Relaxed structures from a DFT study of a Ga dangling bond (backed by two As and one O) near the interface of Al2O3 on cation-terminated In0.5Ga0.5As(001)

They can include metastable forms and reference structures, such as a clean host or a free molecule. Learned potentials proposed many of the starting structures, and made any amorphous part.

A reaction's end (Al58As48ClGa28H2In28O98, net moment 1 μB), relaxed in HSE06:
263
Lattice="11.849 0 0 0 11.7451 0 0.4268 0.5867 31.418" pbc="T T T"
In 0.457 0.097 0.004
Ga 9.198 3.087 0.057
O 7.843 10.61 0.105
In 11.381 6.638 0.319
In 6.075 0.135 0.363
Ga 2.46 3.355 0.609
H 4.567 5.764 0.919
Ga 2.925 9.196 0.861
Ga 8.917 9.294 0.861
As 7.644 1.83 1.605
As 10.216 4.735 1.683
As 7.448 7.56 1.814
As 1.478 1.609 1.948
As 4.012 4.791 1.937
As 1.472 7.574 1.878
As 10.504 10.824 1.861
As 4.419 10.699 1.994
In 6.002 3.35 3.033
Ga 8.97 0.403 3.217
In 11.778 3.27 3.236
Ga 8.843 6.167 3.256
In 5.95 9.066 3.339
Ga 3 0.386 3.422
In 11.872 9.225 3.351
Ga 2.813 6.242 3.47
As 4.447 1.913 4.685
As 7.494 4.715 4.72
As 10.262 7.652 4.707
As 7.584 10.625 4.68
As 10.221 1.854 4.776
As 1.512 4.676 4.81
As 4.283 7.699 4.813
As 1.656 10.614 4.836
In 5.979 0.351 6.151
In 11.856 0.367 6.203
Ga 3.01 3.271 6.202
Ga 8.856 3.278 6.229
In 5.925 6.201 6.201
In 11.818 6.219 6.243
Ga 8.912 9.142 6.164
Ga 2.984 9.165 6.305
As 7.541 7.683 7.646
As 10.28 10.598 7.648
As 1.64 1.806 7.666
As 7.535 1.787 7.695
As 4.357 4.729 7.679
As 10.244 4.728 7.691
As 1.606 7.664 7.702
As 4.396 10.645 7.678
Ga 3.005 0.339 9.133
Ga 8.931 0.313 9.128
In 11.882 3.268 9.133
Ga 2.995 6.194 9.131
Ga 8.904 6.217 9.128
In 5.963 9.146 9.139
In 11.857 9.144 9.145
In 5.955 3.272 9.153
As 4.37 1.795 10.607
As 10.312 1.768 10.6
As 1.62 4.753 10.595
As 7.564 4.751 10.603
As 4.388 7.632 10.592
As 10.296 7.64 10.61
As 1.621 10.612 10.583
As 7.577 10.589 10.603
Ga 2.993 3.281 12.026
Ga 8.96 3.279 12.033
Ga 2.974 9.093 11.991
In 11.9 0.311 12.104
In 6.018 0.356 12.054
In 6.002 6.209 12.11
In 11.903 6.201 12.111
Ga 8.926 9.094 12.06
As 4.377 10.55 13.376
As 1.628 1.863 13.51
As 7.606 1.855 13.511
As 4.387 4.702 13.507
As 10.293 10.532 13.523
As 10.341 4.686 13.564
As 7.625 7.636 13.605
As 1.641 7.692 13.57
Ga 3.058 0.315 14.768
Ga 8.977 0.343 14.914
In 5.969 9.192 14.913
In 5.95 3.243 15.015
Ga 3.034 6.167 14.951
In 11.92 3.271 15.119
Ga 9.002 6.106 15.08
In 11.794 9.044 15.08
As 1.599 10.737 16.229
As 4.516 1.498 16.333
As 7.465 10.789 16.328
As 4.499 7.601 16.383
As 10.374 1.633 16.503
As 7.628 4.579 16.531
As 1.767 4.741 16.504
As 10.392 7.464 16.684
Ga 2.903 9.085 17.416
Ga 8.772 9.128 17.508
Ga 3.089 2.934 17.628
In 6.412 6.481 17.796
In 0.421 0.526 18.022
Ga 8.879 2.861 18.011
O 1.546 8.022 18.167
In 6.117 0.412 18.281
In 0.506 6.217 18.317
O 7.389 8.185 18.391
O 1.647 2.139 18.577
O 7.89 1.504 18.92
O 4.369 3.341 18.937
H 9.636 3.773 19.019
O 2.856 10.031 19.1
O 8.795 10.16 19.134
O 3.424 6.028 19.517
O 4.384 0.704 19.583
Al 1.405 8.997 19.608
O 5.772 10.26 19.688
O 0.779 4.633 19.756
Al 4.626 4.84 19.787
O 6.109 5.84 19.778
Al 7.26 9.308 19.77
O 11.557 9.341 19.86
O 11.701 11.766 19.94
Al 1.205 2.967 20.067
Al 10.247 10.638 20.136
Al 4.093 10.794 20.148
O 11.844 6.959 20.466
Al 4.431 2.251 20.561
Al 8.085 1.464 20.739
O 11.523 2.498 20.799
O 6.339 2.19 20.883
Al 3.163 6.816 21
O 2.328 8.321 20.957
O 9.643 0.48 21.116
O 2.659 2.935 21.08
Al 0.528 5.515 21.241
O 7.257 8.203 21.191
Al 11.071 8.339 21.344
O 4.824 4.012 21.361
Al 6.261 6.706 21.351
O 9.649 9.538 21.422
O 8.636 3.085 21.482
Al 11.483 0.847 21.636
O 3.258 10.613 21.804
Al 10.363 3.278 21.926
Al 6.775 3.67 21.889
O 7.415 11.907 21.891
O 2.188 5.66 21.989
O 4.62 6.929 21.984
O 4.375 1.191 22.142
O 11.038 4.897 22.223
O 7.004 5.419 22.324
O 1.319 0.912 22.368
Al 3.131 4.077 22.427
O 9.966 7.378 22.466
Al 8.557 8.531 22.489
O 0.405 9.031 22.528
Al 2.221 9.243 22.481
Al 6.058 1.078 22.569
Al 9.046 11.455 22.79
Al 2.947 12.111 22.795
O 10.931 11.416 23.028
O 11.081 2.282 23.214
O 6.6 2.672 23.332
Al 10.366 6.016 23.481
O 1.672 3.731 23.598
O 2.946 8.083 23.636
O 4.222 4.753 23.67
O 8.602 9.931 23.667
Al 1.123 2.039 23.776
Al 3.866 6.547 23.794
O 7.667 7.644 23.816
Al 11.869 10.197 23.821
O 8.903 1.133 23.929
Al 7.39 5.937 24.003
O 1.847 10.3 24.077
O 9.041 5.124 24.189
O 2.869 1.278 24.333
O 6.237 12.173 24.322
O 11.829 6.328 24.446
Al 7.395 1.742 24.571
Al 1.265 5.079 24.732
O 5.318 6.764 24.761
Al 10.389 1.629 24.863
Al 8.233 8.889 25.087
Al 2.463 8.954 25.103
O 12.163 1.41 25.203
Al 5.106 4.693 25.224
O 6.882 4.763 25.211
O 11.081 9.507 25.233
O 2.709 5.906 25.263
O 6.409 9.488 25.377
O 9.537 7.506 25.536
O 10.319 3.307 25.743
Al 8.624 4.094 25.658
Al 11.474 7.732 25.707
Al 6.126 11.178 25.779
Al 3.771 1.457 25.862
O 4.678 3.042 25.906
Al 5.446 8.116 25.913
O 7.9 2.48 26.037
O 1.311 8.276 26.214
O 3.784 8.727 26.224
O 9.824 12.184 26.233
O 1.107 4.272 26.305
O 4.626 11.753 26.463
O 8.653 9.638 26.683
Al 10.344 10.456 26.689
Al 0.809 1.009 26.812
O 4.61 5.335 26.923
Al 2.691 5.069 27.034
O 12.157 11.137 27.039
O 2.461 1.455 27.092
Al 11.486 3.632 27.066
Al 9.442 6.623 27.055
O 11.204 6.562 27.075
O 6.633 7.437 27.089
O 7.007 11.98 27.127
O 8.835 4.99 27.193
Al 8.525 1.185 27.302
Al 2.66 8.057 27.6
Al 4.944 3.62 27.683
O 11.638 2.04 27.845
O 1.975 6.415 27.995
Al 7.668 8.801 28.023
Al 5.681 6.28 28.138
O 3.197 3.766 28.208
O 10.871 9.425 28.213
O 4.974 2.007 28.302
Al 5.47 12.029 28.277
O 8.962 2.567 28.448
O 6.395 4.538 28.41
O 4.223 7.523 28.409
Al 12.163 6.186 28.476
O 8.911 7.421 28.473
O 6.092 9.666 28.454
Al 8.145 4.116 28.615
Al 0.414 10.392 28.6
Al 3.169 1.903 28.721
O 11.819 4.462 28.67
O 2.006 9.495 28.682
O 9.271 11.972 28.773
O 3.784 11.846 29.096
Al 10.558 1.402 29.152
Al 5.238 8.51 29.45
Al 10.025 8.46 29.458
O 8.464 9.468 29.507
O 11.492 7.181 29.709
Al 3.078 10.442 29.745
O 11.775 11.753 29.677
O 6.222 7.045 29.757
Al 8.092 11.128 29.767
O 6.558 12.025 29.761
O 1.822 2.088 29.913
Al 0.716 3.472 29.972
O 8.621 4.658 30.241
O 10.971 2.612 30.541
O 4.203 9.338 30.598
Cl 4.756 2.992 31.065
O 1.495 4.605 31.056
O 10.392 8.772 31.209
O 2.178 10.796 31.215
In 7.362 6.166 31.276
